Relaxed structures: Fm-3m CaF2(110) on R-3 Y6WO12(01-12)

3 cells of CaF2(110) on 1 of Y6WO12(01-12), with [1-1-2] along [01-1-1]; the film is strained by +3.6% and −3.4% in the plane and +0.0% along its normal. The learned potential PET-MAD placed the film on the substrate, for up to three pairs of terminations. DFT then relaxed up to 6 Å on each side of the interface, with the rest of the substrate held and the rest of the film rigid, and the same atoms of each slab alone.

The interface (30 Ca, 60 F, 60 O, 5 W and 30 Y atoms), relaxed in r2SCAN+rVV10:
185
Lattice="6.4185 0 0 0 9.7368 0 0 0 53.76" pbc="T T F"
Y 4.757 5.492 7.388
O 5.141 3.493 7.638
O 2.298 8.449 8.031
O 2.605 1.571 8.324
O 6.058 6.76 8.256
Y 0.389 2.398 8.591
O 3.641 5.606 9.127
Y 1.548 6.46 9.197
W 2.592 9.689 9.311
O 1.448 4.049 9.401
O 4.447 9.332 9.464
Y 3.52 3.224 9.698
O 0.802 0.462 9.775
O 5.582 2.84 10.322
Y 4.769 7.244 10.347
O 2.404 8.078 10.565
O 3.182 1.252 10.918
O 0.284 6.129 10.943
Y 5.463 0.798 11.282
Y 0.582 4.056 11.627
O 2.951 3.86 11.917
O 5.742 8.454 11.891
O 3.769 6.449 12.383
Y 1.265 7.478 12.467
O 0.52 2.073 12.552
Y 2.526 1.447 13.155
O 5.376 4.354 13.293
O 4.63 0.777 13.367
W 3.518 4.868 13.462
O 1.66 5.382 13.632
O 2.406 8.96 13.557
Y 4.51 8.29 13.769
O 0.095 7.718 14.406
Y 5.769 2.277 14.463
O 3.3 3.273 14.536
O 4.08 5.95 14.965
O 1.274 1.242 15.055
Y 0.039 5.698 15.322
Y 1.545 8.907 15.672
O 0.31 3.626 15.939
O 3.923 8.655 16.029
O 4.702 1.595 16.458
Y 2.234 2.592 16.531
O 1.489 6.888 16.588
Y 3.493 6.315 17.225
O 5.596 5.646 17.437
O 6.343 9.223 17.362
W 4.485 0 17.532
O 3.373 4.091 17.627
O 2.627 0.514 17.701
Y 5.477 3.422 17.839
O 1.062 2.849 18.475
Y 0.318 7.145 18.532
O 4.267 8.141 18.605
O 5.047 1.081 19.035
O 2.241 6.111 19.125
Y 1.006 0.83 19.391
Y 2.512 4.038 19.742
O 1.277 8.495 20.008
O 4.889 3.787 20.098
O 5.669 6.464 20.528
Y 3.2 7.46 20.601
O 2.456 2.019 20.658
Y 4.46 1.447 21.294
O 0.891 4.354 21.432
O 0.145 0.777 21.506
W 5.452 4.868 21.601
O 4.34 8.96 21.696
O 3.594 5.382 21.771
Y 0.025 8.29 21.908
O 2.031 7.689 22.522
Y 1.275 2.28 22.585
O 5.216 3.28 22.661
O 6.048 5.944 23.113
O 3.206 1.263 23.189
Y 1.993 5.703 23.48
Y 3.469 8.914 23.786
O 2.224 3.621 24.103
O 5.781 8.627 24.18
O 0.121 1.641 24.552
Y 4.181 2.561 24.675
O 3.389 6.897 24.73
Y 5.454 6.499 25.315
O 1.805 9.159 25.346
O 5.29 4.214 25.633
W 0.003 0.059 25.735
O 1.132 5.656 25.774
O 4.561 0.522 25.91
Y 0.982 3.333 25.91
Y 2.182 7.317 26.637
O 3.033 2.893 26.677
O 6.262 8.198 26.771
O 0.728 1.109 27.042
O 4.104 6.383 27.257
Y 4.38 4.324 27.605
Ca 3.068 0.929 27.75
F 0.011 3.493 28.014
F 2.917 8.563 28.465
Ca 5.155 7.831 28.849
F 1.064 6.894 28.853
F 4.916 0.498 29.052
F 2.962 3.885 29.277
F 5.269 5.429 29.435
Ca 0.978 4.798 29.463
F 1.888 0.591 30.737
F 6.214 8.623 30.831
Ca 6.089 1.245 30.905
F 4.047 7.196 30.857
Ca 1.958 8.004 30.859
F 6.373 3.67 31.027
F 4.144 2.317 31.161
Ca 4.083 4.56 31.166
F 2.011 5.582 31.21
F 5.123 0.462 32.846
Ca 2.936 1.349 32.806
Ca 5.105 7.883 32.84
F 2.915 8.722 32.833
F 0.795 2.125 32.884
F 5.114 5.468 32.906
F 0.813 7.085 32.878
F 2.939 3.775 32.97
Ca 0.837 4.61 32.97
F 1.901 0.54 34.797
Ca 6.163 1.371 34.798
F 4.008 2.2 34.797
F 6.18 3.785 34.797
Ca 4.023 4.616 34.798
F 1.869 5.446 34.797
F 4.04 7.031 34.797
Ca 1.884 7.862 34.798
F 6.148 8.691 34.797
F 5.11 0.54 36.716
Ca 2.954 1.371 36.717
F 0.799 2.2 36.717
F 2.97 3.785 36.716
Ca 0.814 4.616 36.717
F 5.078 5.446 36.717
F 0.831 7.031 36.716
Ca 5.093 7.862 36.717
F 2.939 8.691 36.717
F 1.901 0.54 38.636
Ca 6.163 1.371 38.637
F 4.008 2.2 38.636
F 6.18 3.785 38.636
Ca 4.023 4.616 38.637
F 1.869 5.446 38.636
F 4.04 7.031 38.636
Ca 1.884 7.862 38.637
F 6.148 8.691 38.636
F 5.11 0.54 40.555
Ca 2.954 1.371 40.556
F 0.799 2.2 40.555
F 2.97 3.785 40.555
Ca 0.814 4.616 40.556
F 5.078 5.446 40.555
F 0.831 7.031 40.555
Ca 5.093 7.862 40.556
F 2.939 8.691 40.555
F 1.907 0.542 42.486
Ca 6.165 1.37 42.452
F 4.012 2.203 42.485
F 6.186 3.787 42.486
Ca 4.026 4.615 42.452
F 1.872 5.448 42.485
F 4.046 7.033 42.486
Ca 1.887 7.861 42.452
F 6.151 8.694 42.485
F 5.103 0.539 44.371
F 0.811 2.201 44.368
F 2.964 3.785 44.371
F 5.09 5.447 44.368
F 0.824 7.03 44.371
F 2.951 8.692 44.368
Ca 2.957 1.372 44.467
Ca 0.817 4.618 44.467
Ca 5.096 7.864 44.467
Ca 6.169 1.371 46.15
Ca 4.029 4.617 46.15
Ca 1.89 7.863 46.15
F 1.868 0.485 46.323
F 4.058 2.26 46.324
F 6.147 3.73 46.323
F 1.918 5.505 46.324
F 4.008 6.976 46.323
F 6.197 8.751 46.324

The strained slab of Fm-3m CaF2(110) alone (30 Ca and 60 F atoms), relaxed in r2SCAN+rVV10:
90
Lattice="6.4185 0 0 0 9.7368 0 0 0 30.72" pbc="T T F"
F 5.065 0.57 6.737
F 0.832 2.338 6.736
F 2.925 3.816 6.737
F 5.111 5.583 6.736
F 0.786 7.061 6.737
F 2.972 8.829 6.737
Ca 2.949 1.454 6.893
Ca 0.809 4.7 6.893
Ca 5.088 7.945 6.893
Ca 6.158 1.454 8.584
Ca 4.018 4.7 8.584
Ca 1.879 7.946 8.584
F 1.885 0.625 8.678
F 4.012 2.285 8.678
F 6.164 3.87 8.678
F 1.873 5.53 8.678
F 4.025 7.116 8.678
F 6.152 8.776 8.678
F 5.103 0.624 10.561
Ca 2.948 1.456 10.593
F 0.793 2.287 10.562
F 2.964 3.869 10.562
Ca 0.808 4.701 10.593
F 5.072 5.532 10.562
F 0.824 7.115 10.562
Ca 5.087 7.946 10.593
F 2.932 8.778 10.562
F 1.894 0.626 12.482
Ca 6.156 1.457 12.483
F 4.002 2.286 12.483
F 6.173 3.872 12.482
Ca 4.017 4.702 12.483
F 1.862 5.532 12.483
F 4.033 7.117 12.482
Ca 1.877 7.948 12.483
F 6.141 8.777 12.483
F 5.103 0.626 14.402
Ca 2.947 1.457 14.403
F 0.792 2.286 14.402
F 2.964 3.872 14.402
Ca 0.807 4.702 14.403
F 5.072 5.532 14.402
F 0.824 7.117 14.402
Ca 5.086 7.948 14.403
F 2.932 8.777 14.402
F 1.894 0.626 16.321
Ca 6.156 1.457 16.322
F 4.002 2.286 16.322
F 6.173 3.872 16.321
Ca 4.017 4.702 16.322
F 1.862 5.532 16.322
F 4.033 7.117 16.321
Ca 1.877 7.948 16.322
F 6.141 8.777 16.322
F 5.103 0.626 18.24
Ca 2.947 1.457 18.241
F 0.792 2.286 18.241
F 2.964 3.872 18.24
Ca 0.807 4.702 18.241
F 5.072 5.532 18.241
F 0.824 7.117 18.24
Ca 5.086 7.948 18.241
F 2.932 8.777 18.241
Ca 6.159 1.456 20.138
Ca 4.019 4.702 20.138
Ca 1.88 7.947 20.138
F 1.9 0.628 20.172
F 4.005 2.289 20.171
F 6.179 3.873 20.172
F 1.866 5.534 20.171
F 4.04 7.119 20.172
F 6.145 8.78 20.171
F 5.096 0.625 22.056
F 0.805 2.287 22.054
F 2.957 3.871 22.056
F 5.084 5.533 22.054
F 0.817 7.117 22.056
F 2.944 8.778 22.054
Ca 2.95 1.458 22.152
Ca 0.81 4.704 22.152
Ca 5.089 7.95 22.152
Ca 6.162 1.458 23.836
Ca 4.023 4.703 23.836
Ca 1.883 7.949 23.836
F 1.862 0.571 24.009
F 4.051 2.346 24.009
F 6.141 3.816 24.009
F 1.911 5.591 24.009
F 4.001 7.062 24.009
F 6.19 8.837 24.009

The interface (30 Ca, 60 F, 60 O, 5 W and 30 Y atoms), relaxed in r2SCAN+rVV10:
185
Lattice="6.4185 0 0 0 9.7368 0 0 0 53.76" pbc="T T F"
O 6.116 1.258 7.2
Y 6.283 9.087 8.02
O 2.111 8.631 8.228
O 2.733 1.651 8.735
Y 0.535 2.374 8.71
O 6.152 7.045 8.683
Y 1.646 6.368 9.423
O 4.524 9.268 9.486
O 3.716 5.506 9.633
W 2.695 9.717 9.629
O 1.423 4.129 9.662
O 0.73 0.428 9.857
Y 3.487 3.418 10.083
O 5.558 2.807 10.404
Y 4.873 7.079 10.513
O 2.448 8.135 10.764
O 3.169 1.045 11.214
O 0.381 6.11 11.222
Y 5.491 0.79 11.512
Y 0.536 4.03 11.812
O 5.745 8.457 12.111
O 2.902 3.747 12.218
O 3.763 6.407 12.636
O 0.501 2.033 12.745
Y 1.268 7.479 12.712
Y 2.526 1.447 13.406
O 5.376 4.354 13.543
O 4.63 0.777 13.618
W 3.518 4.868 13.713
O 2.406 8.96 13.807
O 1.66 5.382 13.882
Y 4.51 8.29 14.02
Y 5.769 2.277 14.713
O 0.095 7.718 14.656
O 3.3 3.273 14.786
O 4.08 5.95 15.216
O 1.274 1.242 15.306
Y 0.039 5.698 15.572
Y 1.545 8.907 15.923
O 0.31 3.626 16.189
O 3.923 8.655 16.279
O 4.702 1.595 16.709
Y 2.234 2.592 16.781
O 1.489 6.888 16.839
Y 3.493 6.315 17.475
O 6.343 9.223 17.613
O 5.596 5.646 17.687
W 4.485 0 17.782
O 3.373 4.091 17.877
O 2.627 0.514 17.952
Y 5.477 3.422 18.089
O 1.062 2.849 18.725
Y 0.318 7.145 18.783
O 4.267 8.141 18.855
O 5.047 1.081 19.285
O 2.241 6.111 19.375
Y 1.006 0.83 19.641
Y 2.512 4.038 19.992
O 4.889 3.787 20.349
O 1.277 8.495 20.259
O 5.669 6.464 20.778
O 2.456 2.019 20.908
Y 3.2 7.46 20.851
Y 4.46 1.447 21.545
O 0.891 4.354 21.682
O 0.145 0.777 21.757
W 5.452 4.868 21.852
O 4.34 8.96 21.946
O 3.594 5.382 22.021
Y 0.025 8.29 22.159
O 2.047 7.708 22.818
Y 1.286 2.279 22.855
O 5.209 3.319 22.933
O 6.042 6.003 23.334
O 3.212 1.272 23.457
Y 1.987 5.698 23.752
Y 3.481 8.929 24.059
O 2.156 3.619 24.387
O 5.832 8.68 24.355
O 0.162 1.626 24.825
Y 4.076 2.685 25.026
O 3.375 6.911 25.149
Y 5.436 6.31 25.472
O 1.826 9.278 25.661
O 1.085 5.623 25.815
W 6.389 0.031 25.859
O 5.254 4.224 25.908
O 4.533 0.546 26.018
Y 0.876 3.43 26.278
Y 1.933 7.298 26.916
O 6.157 8.093 26.872
O 2.885 2.82 26.979
O 0.589 1.03 27.337
Y 3.009 0.683 27.606
O 3.262 8.363 28.137
F 1.653 6.011 28.653
F 0.505 3.477 28.885
Ca 2.784 4.142 29.137
F 4.724 0.633 29.198
Ca 5.074 7.754 29.165
F 4.604 5.498 29.256
F 0.649 8.704 29.435
F 2.53 1.844 29.5
Ca 0.4 1.208 29.562
Ca 5.948 4.509 31.007
F 3.835 3.527 31.084
F 1.751 5.151 31.096
F 6.029 6.818 31.144
Ca 1.735 7.625 31.099
F 3.898 8.453 31.097
Ca 3.785 1.135 31.288
F 5.917 2.082 31.335
F 1.67 0.31 31.362
Ca 2.764 4.414 33.049
F 4.925 5.229 33.02
F 2.758 6.814 33.043
F 4.89 0.29 33.104
F 2.785 2.026 33.128
F 0.622 3.615 33.077
Ca 4.927 7.618 33.065
F 0.641 8.436 33.092
Ca 0.62 1.179 33.16
F 1.684 0.327 34.998
Ca 3.838 1.157 34.999
F 5.995 1.988 34.998
F 3.823 3.573 34.998
Ca 5.978 4.402 34.999
F 1.716 5.233 34.998
F 5.963 6.818 34.998
Ca 1.699 7.648 34.999
F 3.855 8.479 34.998
F 4.893 0.327 36.918
Ca 0.629 1.157 36.918
F 2.785 1.988 36.917
F 0.614 3.573 36.918
Ca 2.768 4.402 36.918
F 4.925 5.233 36.917
F 2.754 6.818 36.918
Ca 4.908 7.648 36.918
F 0.646 8.479 36.917
F 1.684 0.327 38.837
Ca 3.838 1.157 38.837
F 5.995 1.988 38.836
F 3.823 3.573 38.837
Ca 5.978 4.402 38.837
F 1.716 5.233 38.836
F 5.963 6.818 38.837
Ca 1.699 7.648 38.837
F 3.855 8.479 38.836
F 4.893 0.327 40.756
Ca 0.629 1.157 40.757
F 2.785 1.988 40.756
F 0.614 3.573 40.756
Ca 2.768 4.402 40.757
F 4.925 5.233 40.756
F 2.754 6.818 40.756
Ca 4.908 7.648 40.757
F 0.646 8.479 40.756
F 1.687 0.325 42.686
Ca 3.841 1.157 42.653
F 6.001 1.986 42.687
F 3.827 3.57 42.686
Ca 5.981 4.403 42.653
F 1.722 5.231 42.687
F 5.966 6.816 42.686
Ca 1.702 7.649 42.653
F 3.861 8.477 42.687
F 4.905 0.326 44.569
F 2.779 1.988 44.572
F 0.626 3.572 44.569
F 4.918 5.234 44.572
F 2.766 6.818 44.569
F 0.639 8.479 44.572
Ca 0.632 1.155 44.668
Ca 2.772 4.401 44.668
Ca 4.911 7.646 44.668
Ca 3.844 1.156 46.351
Ca 5.984 4.402 46.351
Ca 1.705 7.647 46.351
F 1.733 0.268 46.525
F 5.962 2.043 46.524
F 3.873 3.513 46.525
F 1.683 5.288 46.524
F 6.012 6.759 46.525
F 3.823 8.534 46.524
